Relaxed structures from a DFT study of an ordered monolayer of the carboxylic acid C19H38O2 (R-COOH → RCOO* + H*, R = octadecyl, H* on a surface anion) on bare monoclinic HfO2(001)

They can include metastable forms, forms that only their symmetry keeps from distorting, and reference structures, such as a clean host or a free molecule. Many lattices were held, and may come from another functional. Learned potentials proposed many of the starting structures, and made any amorphous part.

A slab (19 C, 38 H, 8 Hf and 18 O atoms), relaxed in rev-vdW-DF2 with the first 6 atoms held:
83
Lattice="5.0895 0 0 0 5.1842 0 0 0 54" pbc="T T F"
O 4.043 3.686 1
O 1.29 1.035 1.263
Hf 2.806 4.949 1.895
Hf 0.106 2.399 2.099
O 1.55 3.67 2.667
O 3.633 1.3 2.998
O 3.935 3.967 3.575
O 0.865 1.61 4.004
Hf 2.473 2.816 4.466
Hf 4.745 0.225 4.829
O 1.248 4.192 5.282
O 3.176 1.31 5.751
O 3.605 3.853 6.158
O 0.427 0.964 6.688
Hf 2.072 4.963 7.105
Hf 4.307 2.38 7.471
O 0.864 3.538 7.907
O 2.764 1.313 8.394
O 3.186 3.965 8.79
O 0.001 1.598 9.318
Hf 1.637 2.758 9.749
Hf 3.939 0.188 10.127
O 0.482 4.215 10.558
H 1.437 0.242 10.883
O 2.136 0.98 10.895
O 3.12 3.399 11.329
O 4.38 1.592 11.893
C 3.965 2.763 12.106
H 1.273 2.55 13.135
H 4.539 4.571 13.052
C 4.438 3.51 13.328
C 0.64 2.959 13.941
H 3.605 3.471 14.06
H 1.202 3.799 14.388
H 4.871 1.078 14.587
H 2.252 0.788 14.706
C 0.413 1.885 15.004
C 1.716 1.293 15.536
H 4.926 2.321 15.845
H 2.382 2.113 15.871
H 3.329 4.369 16.38
H 0.817 4.694 16.383
C 1.51 0.316 16.693
C 2.807 4.883 17.212
H 3.492 0.504 17.542
H 0.999 0.841 17.525
H 1.912 3.087 18.028
H 4.42 2.781 18.07
C 2.589 3.897 18.36
C 3.884 3.289 18.897
H 4.559 4.1 19.235
H 2.057 4.411 19.186
H 0.408 1.187 19.748
H 2.993 1.487 19.703
C 3.666 2.299 20.041
C 4.964 1.696 20.575
H 0.547 2.51 20.91
H 3.13 2.806 20.868
H 1.496 4.783 21.43
H 4.078 5.078 21.389
C 4.751 0.709 21.723
C 0.961 0.109 22.256
H 4.217 1.217 22.55
H 1.633 0.924 22.589
H 2.584 3.195 23.121
H 0.078 3.492 23.073
C 0.749 4.308 23.405
C 2.049 3.71 23.944
H 0.213 4.818 24.229
H 2.72 4.528 24.271
H 3.677 1.633 24.82
H 1.164 1.914 24.766
C 1.833 2.731 25.098
C 3.13 2.135 25.644
H 1.295 3.245 25.919
H 3.793 2.951 25.991
H 2.255 0.322 26.429
H 4.782 0.047 26.533
C 2.91 1.139 26.783
C 4.212 0.557 27.328
H 2.356 1.639 27.599
H 4.86 1.349 27.737
H 4.028 5.008 28.13

A slab (19 C, 38 H, 8 Hf and 18 O atoms), relaxed in rev-vdW-DF2 with the first 6 atoms held:
83
Lattice="5.0895 0 0 0 5.1842 0 0 0 54" pbc="T T F"
O 4.043 3.686 1
O 1.29 1.035 1.263
Hf 2.806 4.949 1.895
Hf 0.106 2.399 2.099
O 1.55 3.67 2.667
O 3.633 1.3 2.998
O 3.941 3.972 3.567
O 0.851 1.624 4.028
Hf 2.489 2.804 4.457
Hf 4.745 0.214 4.838
O 1.277 4.212 5.251
O 3.169 1.29 5.746
O 3.625 3.82 6.134
O 0.386 0.894 6.759
Hf 2.084 4.94 7.079
Hf 4.322 2.393 7.49
O 0.921 3.462 7.836
O 2.751 1.298 8.378
O 3.219 3.964 8.745
O 4.997 1.776 9.487
Hf 1.689 2.729 9.743
Hf 3.805 0.25 10.087
O 0.573 4.374 10.432
H 1.17 5.09 10.826
O 2.243 1.186 10.89
O 2.999 3.728 11.302
O 4.158 0.03 12.416
C 3.546 4.11 12.428
H 1.667 2.167 13.119
H 4.136 2.339 13.366
C 3.497 3.209 13.616
C 2.103 2.687 13.99
H 1.441 3.536 14.242
H 3.966 3.737 14.462
H 0.364 0.648 14.805
H 2.879 0.887 14.879
C 2.209 1.719 15.169
C 0.876 1.15 15.65
H 0.21 1.977 15.967
H 2.711 2.227 16.018
H 1.705 4.517 16.486
H 4.278 4.283 16.553
C 1.054 0.169 16.81
C 4.838 4.788 17.364
H 1.606 0.673 17.63
H 4.188 0.434 17.703
H 3.221 2.687 18.243
H 0.634 2.988 18.177
C 5.054 3.804 18.514
C 3.762 3.202 19.062
H 0.507 4.316 19.334
H 3.089 4.014 19.401
H 2.193 1.061 19.919
H 4.689 1.422 19.874
C 3.997 2.22 20.209
C 2.715 1.585 20.745
H 4.52 2.741 21.036
H 2.021 2.38 21.081
H 1.172 4.608 21.601
H 3.664 5.002 21.557
C 2.961 0.606 21.891
C 1.687 5.139 22.427
H 3.476 1.134 22.719
H 0.983 0.742 22.762
H 2.65 3.378 23.239
H 0.163 2.967 23.292
C 1.944 4.163 23.574
C 0.674 3.508 24.114
H 5.055 4.293 24.443
H 2.459 4.697 24.397
H 1.647 1.76 24.941
H 4.253 1.332 24.985
C 0.935 2.541 25.269
C 4.757 1.88 25.807
H 4.042 2.661 26.129
H 1.441 3.082 26.093
H 0.639 0.139 26.642
H 3.227 4.885 26.701
C 5.016 0.919 26.968
C 3.741 0.265 27.498
H 0.431 1.468 27.785
H 3.033 1.023 27.872
H 3.953 4.749 28.321

A slab (19 C, 38 H, 8 Hf and 18 O atoms), relaxed in rev-vdW-DF2 with the first 6 atoms held:
83
Lattice="5.0895 0 0 0 5.1842 0 0 0 54" pbc="T T F"
O 4.043 3.686 1
O 1.29 1.035 1.263
Hf 2.806 4.949 1.895
Hf 0.106 2.399 2.099
O 1.55 3.67 2.667
O 3.633 1.3 2.998
O 3.943 3.971 3.565
O 0.852 1.621 4.028
Hf 2.492 2.799 4.455
Hf 4.749 0.209 4.839
O 1.281 4.209 5.25
O 3.171 1.287 5.747
O 3.629 3.815 6.131
O 0.387 0.886 6.761
Hf 2.087 4.934 7.078
Hf 4.324 2.389 7.489
O 0.926 3.452 7.833
O 2.754 1.291 8.381
O 3.223 3.959 8.737
O 5 1.771 9.49
Hf 1.691 2.719 9.741
Hf 3.811 0.241 10.086
O 0.581 4.373 10.425
H 1.181 5.092 10.816
O 2.25 1.177 10.897
O 3.012 3.71 11.276
C 3.525 4.081 12.422
O 4.153 5.172 12.432
H 0.215 2.192 13.26
H 2.78 2.317 13.33
C 3.405 3.179 13.608
C 4.787 2.703 14.091
H 0.309 3.581 14.369
H 2.901 3.739 14.418
H 1.394 0.657 14.906
H 3.986 0.911 14.972
C 4.651 1.742 15.27
C 0.891 1.166 15.753
H 1.567 1.986 16.064
H 4.147 2.259 16.111
H 2.559 4.278 16.614
H 0.044 4.545 16.595
C 0.713 0.184 16.913
C 2.02 4.783 17.441
H 0.183 0.694 17.742
H 2.685 0.42 17.773
H 3.663 2.701 18.307
H 1.154 2.973 18.256
C 1.818 3.795 18.589
C 3.121 3.208 19.129
H 1.276 4.3 19.414
H 3.784 4.03 19.463
H 2.238 1.408 19.947
H 4.744 1.112 19.984
C 2.911 2.223 20.278
C 4.211 1.623 20.811
H 4.884 2.437 21.143
H 2.378 2.733 21.105
H 3.321 5.01 21.629
H 0.736 4.703 21.668
C 3.997 0.638 21.96
C 0.205 0.033 22.494
H 0.882 0.845 22.824
H 3.466 1.151 22.787
H 4.4 3.424 23.316
H 1.814 3.111 23.356
C 5.078 4.236 23.645
C 1.285 3.629 24.181
H 1.963 4.442 24.506
H 4.548 4.752 24.47
H 0.391 1.839 25.002
H 2.906 1.546 25.059
C 1.066 2.652 25.335
C 2.358 2.047 25.882
H 3.022 2.858 26.236
H 0.53 3.168 26.156
H 1.471 0.233 26.653
H 3.999 5.136 26.773
C 2.127 1.047 27.015
C 3.423 0.456 27.567
H 1.569 1.545 27.83
H 4.07 1.243 27.989
H 3.23 4.902 28.362

A slab (38 C, 76 H, 24 Hf and 52 O atoms), relaxed in rev-vdW-DF2 with the first 18 atoms held:
190
Lattice="-10.179 5.1842 0 -5.0895 -5.1842 0 0 0 54" pbc="T T F"
O -11.226 -1.498 1
O -6.136 -1.498 1
O -11.226 3.686 1
O -13.978 1.035 1.263
O -8.889 1.035 1.263
O -3.799 1.035 1.263
Hf -12.462 -0.235 1.895
Hf -7.373 -0.235 1.895
Hf -2.283 -0.235 1.895
Hf -4.983 -2.785 2.099
Hf -10.072 2.399 2.099
Hf -4.983 2.399 2.099
O -8.629 -1.515 2.667
O -3.539 -1.515 2.667
O -8.629 3.67 2.667
O -6.546 -3.885 2.998
O -11.635 1.299 2.998
O -6.546 1.299 2.998
O -11.339 -1.218 3.582
O -6.242 -1.222 3.58
O -11.335 3.967 3.566
O -4.208 -3.597 3.978
O -9.314 1.609 3.997
O -4.213 1.584 3.999
Hf -7.696 -2.391 4.461
Hf -2.606 -2.387 4.459
Hf -7.71 2.814 4.47
Hf -5.426 -4.962 4.824
Hf -10.518 0.229 4.822
Hf -5.435 0.219 4.836
O -3.871 -1.052 5.317
O -8.934 -1.007 5.259
O -8.936 4.18 5.308
O -6.999 -3.9 5.744
O -12.083 1.29 5.745
O -7 1.299 5.731
O -1.473 -1.356 6.128
O -11.675 -1.351 6.179
O -6.581 -1.351 6.17
O -4.611 -4.141 6.639
O -9.738 0.967 6.673
O -4.663 0.964 6.699
Hf -8.141 -0.268 7.08
Hf -3.019 -0.259 7.083
Hf -13.172 -0.18 7.107
Hf -5.85 -2.802 7.501
Hf -10.913 2.404 7.511
Hf -5.906 2.362 7.475
O -9.363 -1.669 7.878
O -9.322 3.666 7.974
O -4.315 -1.508 8.07
O -7.44 1.26 8.328
O -7.42 -3.926 8.357
O -12.509 1.339 8.394
O -1.848 -1.293 8.685
O -7.02 -1.283 8.84
O -11.999 -1.215 8.873
O -5.005 -3.654 9.255
O -10.066 1.627 9.328
O -5.113 1.52 9.47
Hf -8.526 -2.517 9.712
Hf -3.385 -2.512 9.692
Hf -8.661 3.039 9.906
Hf -6.624 0.376 10.048
Hf -1.263 0.204 10.051
Hf -10.987 0.067 10.193
O -9.353 -0.954 10.603
O -10.002 4.214 10.761
O -2.939 -0.83 10.877
O -12.256 1.631 10.946
O -7.371 -3.482 10.982
O -7.826 1.539 10.97
O -12.438 -1.102 11.396
O -5.798 -0.809 11.547
H -3.525 -0.367 11.5
O -4.581 -2.684 11.635
H -12.219 1.869 11.89
C -5.483 -1.947 12.107
C -12.066 -0.694 12.577
O -11.053 0.062 12.605
H -5.883 -4.4 12.964
H -7.693 2.021 13.01
H -7.259 -2.123 13.218
C -6.185 -2.31 13.389
H -8.826 4.284 13.526
C -12.859 -1.135 13.761
C -5.94 -3.748 13.852
H -8.753 0.002 14.014
C -7.637 2.53 13.984
H -1.818 -1.141 14.095
H -5.871 -1.572 14.155
H -4.953 -3.826 14.345
H -2.933 1.096 14.305
H -6.64 2.31 14.407
H -9.718 2.238 14.469
H -12.553 -0.559 14.648
C -1.948 0.906 14.776
C -8.728 1.971 14.89
C -8.643 0.452 15.018
H -9.739 -2.1 15.087
C -1.808 -0.591 15.059
H -13.024 2.003 15.237
H -7.638 0.167 15.387
H -3.897 -0.915 15.534
H -0.818 -0.795 15.512
H -10.704 0.178 15.577
H -7.044 -3.716 15.731
H -8.677 2.437 15.893
C -2.904 -1.147 15.97
C -9.706 -0.118 15.95
C -9.64 -1.636 16.089
C -2.797 -2.653 16.211
H -5.629 0.982 16.209
H -14.046 -0.046 16.409
H -8.638 -1.928 16.457
H -11.979 2.295 16.632
H -4.88 -2.949 16.729
H -6.621 3.268 16.66
H -2.876 -0.618 16.944
C -10.705 -2.198 17.028
H -9.605 0.343 16.953
C -3.882 -3.195 17.143
C -5.544 1.471 17.2
H -6.642 -1.085 17.324
C -13.969 0.481 17.38
H -4.545 1.192 17.587
H -9.957 3.109 17.558
H -7.62 1.206 17.748
H -12.968 0.231 17.782
H -0.777 0.205 17.93
H -10.604 -1.715 18.02
H -3.824 -2.668 18.116
C -6.621 0.922 18.133
C -6.557 -0.592 18.314
C -15.044 -0.056 18.326
H -7.652 -3.147 18.455
C -9.87 3.617 18.538
H -5.561 -0.875 18.704
H -10.946 1.057 18.679
H -8.636 -0.856 18.855
H -8.866 3.355 18.925
H -6.529 1.411 19.122
H -11.942 3.331 19.097
C -7.639 -1.134 19.246
H -4.786 -4.725 19.303
C -7.568 -2.647 19.441
C -10.938 3.065 19.482
H -3.572 -0.019 19.585
C -10.85 1.55 19.666
H -6.569 -2.921 19.831
H -11.958 -1.018 19.804
H -9.843 1.282 20.04
H -4.555 2.266 19.988
H -7.551 -0.635 20.231
H -12.916 1.263 20.241
C -8.645 -3.191 20.378
H -10.853 3.562 20.468
C -3.479 0.48 20.571
C -11.91 0.988 20.613
H -4.509 -2.082 20.728
C -11.832 -0.528 20.789
H -2.476 0.208 20.951
H -7.821 2.098 20.976
H -10.819 -0.807 21.14
H -5.548 0.193 21.132
H -8.56 -2.693 21.364
H -8.796 4.391 21.409
C -4.545 -0.069 21.518
H -11.813 1.476 21.602
C -4.455 -1.582 21.716
H -5.495 -4.175 21.825
C -12.875 -1.071 21.764
C -7.72 2.599 21.959
H -3.461 -1.841 22.13
H -8.846 0.03 22.129
H -6.537 -1.881 22.206
H -6.72 2.317 22.342
H -4.456 0.436 22.5
H -9.792 2.355 22.518
C -5.549 -2.146 22.624
H -12.751 -0.572 22.745
C -5.451 -3.66 22.801
C -8.797 2.068 22.906
C -8.735 0.552 23.094
H -4.498 -3.944 23.276
H -6.27 -4.055 23.424
H -7.768 0.245 23.526
H -5.494 -1.65 23.611
H -9.533 0.19 23.762
H -8.698 2.569 23.887

A slab (38 C, 76 H, 24 Hf and 52 O atoms), relaxed in rev-vdW-DF2 with the first 18 atoms held:
190
Lattice="-10.179 5.1842 0 -5.0895 -5.1842 0 0 0 54" pbc="T T F"
O -11.226 -1.498 1
O -6.136 -1.498 1
O -11.226 3.686 1
O -13.978 1.035 1.263
O -8.889 1.035 1.263
O -3.799 1.035 1.263
Hf -12.462 -0.235 1.895
Hf -7.373 -0.235 1.895
Hf -2.283 -0.235 1.895
Hf -4.983 -2.785 2.099
Hf -10.072 2.399 2.099
Hf -4.983 2.399 2.099
O -8.629 -1.515 2.667
O -3.539 -1.515 2.667
O -8.629 3.67 2.667
O -6.546 -3.885 2.998
O -11.635 1.299 2.998
O -6.546 1.299 2.998
O -11.339 -1.217 3.582
O -6.241 -1.223 3.58
O -11.335 3.968 3.566
O -4.207 -3.598 3.977
O -9.314 1.61 3.998
O -4.214 1.585 4
Hf -7.696 -2.391 4.46
Hf -2.606 -2.388 4.459
Hf -7.71 2.814 4.47
Hf -5.425 -4.962 4.824
Hf -10.518 0.228 4.822
Hf -5.435 0.219 4.836
O -3.871 -1.053 5.317
O -8.933 -1.006 5.257
O -8.936 4.18 5.309
O -6.999 -3.901 5.744
O -12.083 1.29 5.745
O -7 1.298 5.732
O -1.472 -1.356 6.128
O -11.674 -1.352 6.179
O -6.581 -1.352 6.169
O -4.61 -4.141 6.639
O -9.738 0.966 6.675
O -4.665 0.961 6.7
Hf -8.14 -0.27 7.08
Hf -3.019 -0.259 7.083
Hf -13.17 -0.179 7.107
Hf -5.849 -2.802 7.5
Hf -10.91 2.406 7.512
Hf -5.907 2.361 7.477
O -9.361 -1.674 7.874
O -9.321 3.67 7.975
O -4.314 -1.51 8.069
O -7.44 1.257 8.329
O -7.421 -3.926 8.356
O -12.506 1.339 8.396
O -1.848 -1.292 8.686
O -7.018 -1.285 8.838
O -11.996 -1.215 8.874
O -5.004 -3.657 9.254
O -10.06 1.633 9.326
O -5.116 1.519 9.474
Hf -8.526 -2.518 9.708
Hf -3.386 -2.511 9.693
Hf -8.659 3.046 9.908
Hf -1.264 0.204 10.05
Hf -6.629 0.374 10.052
Hf -10.981 0.074 10.188
O -9.343 -0.945 10.591
O -10.006 4.213 10.765
O -2.946 -0.827 10.874
O -12.242 1.65 10.943
O -7.372 -3.481 10.981
O -7.82 1.55 10.973
O -12.442 -1.079 11.395
H -3.531 -0.365 11.498
O -4.581 -2.687 11.635
O -5.812 -0.819 11.552
H -12.172 1.915 11.878
C -5.489 -1.957 12.108
C -12.049 -0.672 12.569
O -11.028 0.074 12.583
H -5.881 -4.421 12.949
H -7.661 2.054 12.995
H -7.261 -2.15 13.228
C -6.186 -2.334 13.39
H -8.793 4.309 13.553
C -5.931 -3.775 13.841
C -12.821 -1.11 13.766
H -8.701 0.029 13.976
C -7.59 2.554 13.973
H -1.809 -1.174 14.07
H -5.869 -1.602 14.161
H -4.939 -3.852 14.322
H -2.917 1.059 14.321
H -6.585 2.335 14.375
H -9.662 2.256 14.495
H -12.495 -0.539 14.648
C -1.925 0.866 14.775
C -8.663 1.981 14.89
H -9.671 -2.092 15.033
C -1.779 -0.635 15.04
C -8.577 0.46 14.987
H -12.985 1.955 15.216
H -7.568 0.167 15.338
H -10.959 4.342 15.471
H -3.857 -0.967 15.553
H -10.632 0.178 15.565
H -7.007 -3.768 15.736
C -9.629 -0.123 15.923
H -8.59 2.428 15.9
C -9.563 -1.642 16.04
C -2.856 -1.201 15.967
H -5.548 0.977 16.138
C -2.743 -2.709 16.194
H -8.558 -1.94 16.396
H -13.983 -0.108 16.392
H -11.918 2.236 16.597
H -6.539 3.257 16.621
H -4.818 -3.014 16.738
H -2.808 -0.681 16.945
H -9.517 0.324 16.93
C -10.621 -2.213 16.979
C -3.814 -3.261 17.137
C -5.458 1.455 17.134
H -6.551 -1.104 17.245
C -13.899 0.415 17.365
H -4.457 1.172 17.512
H -9.886 3.038 17.548
H -7.53 1.181 17.689
H -12.894 0.162 17.759
H -0.703 0.134 17.926
H -10.513 -1.742 17.976
H -3.744 -2.739 18.112
C -6.53 0.897 18.066
C -6.461 -0.617 18.237
C -14.968 -0.126 18.316
H -7.544 -3.175 18.372
C -9.793 3.546 18.527
H -5.461 -0.9 18.62
H -10.854 0.985 18.667
H -8.536 -0.889 18.788
H -8.787 3.283 18.909
H -6.435 1.38 19.059
H -11.861 3.252 19.096
C -7.535 -1.166 19.172
H -14.883 0.388 19.294
C -7.46 -2.679 19.36
H -3.444 -0.056 19.496
C -10.855 2.99 19.475
H -6.46 -2.952 19.746
C -10.759 1.475 19.656
H -11.817 -1.108 19.798
H -4.445 2.222 19.907
H -9.748 1.212 20.026
H -7.444 -0.671 20.159
H -12.821 1.158 20.228
C -8.534 -3.231 20.296
C -3.36 0.44 20.484
H -10.767 3.485 20.462
H -4.377 -2.129 20.631
C -11.812 0.901 20.603
C -11.709 -0.614 20.784
H -2.358 0.174 20.869
H -5.431 0.14 21.031
H -7.621 1.985 20.978
H -10.695 -0.873 21.145
H -8.452 -2.736 21.283
C -4.428 -0.117 21.423
H -8.675 4.256 21.373
C -4.332 -1.629 21.619
H -11.725 1.393 21.592
H -5.35 -4.232 21.736
C -12.753 -1.176 21.748
H -3.339 -1.883 22.038
C -7.56 2.498 21.958
H -6.414 -1.947 22.094
H -8.609 -0.104 22.13
H -4.35 0.387 22.406
H -6.562 2.25 22.368
C -5.426 -2.199 22.521
H -9.637 2.192 22.464
C -5.316 -3.712 22.708
H -12.659 -0.665 22.726
C -8.644 1.942 22.883
C -8.538 0.432 23.091
H -4.363 -3.983 23.19
H -6.135 -4.109 23.329
H -5.385 -1.698 23.506
H -7.572 0.162 23.548
H -9.339 0.052 23.745
H -8.588 2.458 23.859

A slab (38 C, 76 H, 24 Hf and 52 O atoms), relaxed in rev-vdW-DF2 with the first 18 atoms held:
190
Lattice="-10.179 5.1842 0 -5.0895 -5.1842 0 0 0 54" pbc="T T F"
O -11.226 -1.498 1
O -6.136 -1.498 1
O -11.226 3.686 1
O -13.978 1.035 1.263
O -8.889 1.035 1.263
O -3.799 1.035 1.263
Hf -12.462 -0.235 1.895
Hf -7.373 -0.235 1.895
Hf -2.283 -0.235 1.895
Hf -4.983 -2.785 2.099
Hf -10.072 2.399 2.099
Hf -4.983 2.399 2.099
O -8.629 -1.515 2.667
O -3.539 -1.515 2.667
O -8.629 3.67 2.667
O -6.546 -3.885 2.998
O -11.635 1.299 2.998
O -6.546 1.299 2.998
O -11.337 -1.217 3.579
O -6.247 -1.219 3.588
O -11.332 3.967 3.567
O -4.214 -3.591 3.987
O -9.311 1.603 3.999
O -4.22 1.593 4.002
Hf -7.696 -2.393 4.47
Hf -2.606 -2.385 4.457
Hf -7.707 2.809 4.466
Hf -5.427 -4.963 4.825
Hf -10.519 0.224 4.821
Hf -5.438 0.223 4.838
O -8.937 -1.016 5.279
O -3.859 -1.026 5.293
O -8.938 4.171 5.306
O -6.999 -3.908 5.736
O -12.083 1.285 5.722
O -7.005 1.298 5.737
O -1.474 -1.358 6.131
O -11.668 -1.351 6.17
O -6.581 -1.361 6.193
O -4.624 -4.17 6.666
O -9.736 0.969 6.689
O -4.661 0.983 6.701
Hf -8.139 -0.276 7.095
Hf -13.173 -0.194 7.1
Hf -3.012 -0.238 7.068
Hf -5.808 -2.799 7.538
Hf -10.888 2.419 7.493
Hf -5.906 2.373 7.479
O -9.381 -1.641 7.927
O -4.271 -1.535 7.993
O -9.328 3.659 7.978
O -7.425 1.25 8.34
O -7.419 -3.907 8.365
O -12.456 1.331 8.351
O -1.868 -1.238 8.707
O -12.059 -1.214 8.837
O -7.032 -1.286 8.857
O -5 -3.596 9.351
O -10.138 1.705 9.399
O -5.109 1.556 9.462
Hf -8.493 -2.577 9.693
Hf -3.318 -2.454 9.747
Hf -8.616 2.995 9.919
Hf -6.559 0.338 10.046
Hf -11.311 0.248 10.124
Hf -1.192 0.164 10.099
O -9.426 -0.947 10.627
O -4.912 -1.209 10.727
O -9.838 4.271 10.774
O -12.71 1.356 10.906
O -7.855 1.436 10.94
O -7.414 -3.582 10.973
O -2.372 -1.204 11.274
O -12.244 -1.285 11.424
H -9.135 -0.589 11.492
H -1.821 -1.823 11.791
C -5.524 -1.393 11.864
O -6.589 -0.713 12.024
H -4.421 -3.123 12.418
O -10.979 0.121 12.524
C -11.867 -0.778 12.566
C -4.997 -2.317 12.91
H -7.407 1.9 13.001
H -6.885 -3.288 13.165
H -4.243 -1.738 13.484
H -8.519 4.141 13.674
C -6.09 -2.889 13.816
C -12.534 -1.279 13.809
H -8.335 -0.168 14.015
C -7.297 2.381 13.985
H -1.826 -0.364 14.057
H -4.707 -4.505 14.263
H -6.277 2.153 14.347
H -6.546 -2.078 14.405
H -9.349 2.035 14.56
C -5.574 -4.004 14.734
H -12.165 -0.715 14.679
C -8.337 1.782 14.933
H -9.26 -2.312 14.996
C -1.56 0.128 15.015
C -8.214 0.262 15.027
H -12.372 2.56 15.212
H -7.188 -0.003 15.347
H -2.484 0.627 15.362
H -5.196 -3.583 15.684
H -10.245 -0.094 15.668
H -10.322 3.853 15.758
H -8.251 2.23 15.942
C -9.114 -1.908 16.018
C -1.134 -0.924 16.036
C -9.222 -0.384 15.976
H -5.065 0.688 15.992
C -2.128 -2.077 16.175
H -8.084 -2.193 16.307
H -3.142 -1.669 16.363
H -13.008 0.423 16.497
H -6.046 2.901 16.706
C -10.1 -2.569 16.979
H -5.989 -1.478 16.974
H -0.992 -0.441 17.022
H -9.085 0.021 16.999
C -4.898 1.092 17.012
H -10.925 1.725 17.1
H -3.864 0.806 17.282
C -11.937 2.131 17.291
C -12.925 0.977 17.453
H -3.758 -3.798 17.647
H -6.906 0.741 17.74
H -8.512 3.48 17.762
H -6.929 -3.643 17.975
H -9.938 -2.171 18
C -5.786 -1.093 17.993
C -5.871 0.432 17.986
H -4.75 -1.404 18.232
H -11.861 2.683 18.247
H -11.537 -0.396 18.383
C -12.55 0.006 18.572
C -8.448 4.033 18.72
H -7.782 -1.412 18.761
H -9.465 4.437 18.897
C -6.691 -3.266 18.988
C -6.748 -1.74 18.985
H -2.814 -0.614 19.014
H -5.678 0.812 19.008
H -9.1 1.334 19.018
H -5.655 -3.596 19.197
H -12.482 0.556 19.529
H -7.065 2.667 19.668
H -3.581 1.639 19.812
C -8.085 3.06 19.842
H -6.527 -1.365 20.004
C -2.526 -0.238 20.015
C -2.548 1.289 20.008
C -9.063 1.893 19.974
H -3.711 -2.755 20.105
H -10.088 2.286 20.13
H -1.49 -0.593 20.185
H -9.701 -0.804 20.28
H -8.038 3.609 20.802
H -4.482 -0.478 20.899
H -7.381 -3.524 21.019
H -7.68 0.554 20.956
C -3.445 -2.365 21.107
C -3.449 -0.838 21.073
C -8.709 0.934 21.109
C -9.67 -0.248 21.239
H -14.841 0.295 21.185
H -12.595 2.459 21.31
H -10.698 0.131 21.398
H -5.242 2.25 21.555
H -5.426 -2.581 21.939
C -4.403 -2.948 22.146
H -3.158 -0.451 22.069
H -8.684 1.493 22.065
C -4.401 -4.476 22.174
H -8.28 -1.601 22.195
C -9.302 -1.211 22.368
H -13.583 0.318 22.44
C -10.273 -2.382 22.514
H -11.293 -1.992 22.699
H -5.123 -4.873 22.905
H -5.89 0.102 22.856
H -4.138 -2.555 23.146
H -9.254 -0.654 23.324
H -3.794 1.426 23.431
C -4.804 1.83 23.632
C -5.8 0.681 23.79
H -6.804 1.061 24.039
H -5.496 -0.015 24.587
H -4.725 2.386 24.584
